Relaxed point defects in Sc3BC3 (P4/mmm)

Each is one defect in a periodic cell, named by the atoms that it adds and removes. Nearby atoms may have rearranged, and its site needn't be the most stable one. Unless it was free, the lattice is the bulk crystal's, which may come from another functional.

O in place of one C atom (B8C23OSc24), relaxed in r2SCAN+rVV10:
56
Lattice="-6.6622 -6.6622 0 6.6622 -6.6622 0 0 6.6622 7.7257" pbc="T T T"
C -1.632 -11.656 0.001
Sc -0.041 -9.946 0.002
C 1.671 -8.353 0.001
C -4.991 -8.297 0.001
C -1.66 -8.325 0.002
Sc -3.282 -6.705 0.002
Sc 0.005 -6.659 0.002
Sc 3.333 -6.658 0.002
O -4.992 -4.994 0.002
C -1.688 -4.994 0.001
C 1.671 -4.993 0.002
Sc -3.282 -3.283 0.002
Sc 0.006 -3.33 0.002
Sc 3.333 -3.331 0.002
C -1.66 -1.662 0.002
Sc -0.041 -0.043 0.002
Sc -4.993 -4.994 2.122
Sc -1.661 -8.325 2.186
Sc 1.67 -8.331 2.178
Sc -1.667 -4.994 2.178
Sc 1.67 -4.994 2.186
Sc 5.007 -4.994 2.178
Sc -1.661 -1.663 2.186
Sc 1.67 -1.657 2.178
C 0.026 -10.012 2.374
C -0.001 -6.665 2.435
C 3.341 -6.664 2.435
C -3.348 -6.638 2.374
C -3.348 -3.35 2.374
C 0 -3.323 2.435
C 3.34 -3.324 2.435
C 0.026 0.024 2.374
B -3.339 -6.647 3.838
B -6.645 -3.341 3.838
B -3.339 -3.341 3.838
B 0.016 0.015 3.838
B 0.016 -6.648 3.891
B 0.017 -3.34 3.891
B 3.323 -3.341 3.891
B -3.339 0.015 3.891
C -3.322 -3.324 5.294
C -0.001 -0.003 5.294
C 3.34 -0.002 5.294
C 0 3.339 5.294
C 0.026 -6.639 5.355
C 0.026 -3.349 5.355
C 3.315 -3.35 5.355
C -3.347 0.024 5.355
Sc -1.662 -1.663 5.543
Sc 5.001 -1.663 5.543
Sc 1.67 1.668 5.544
Sc -1.655 -4.994 5.551
Sc 1.669 -4.995 5.607
Sc -4.992 -1.657 5.551
Sc 1.67 -1.669 5.551
Sc -1.667 1.668 5.551
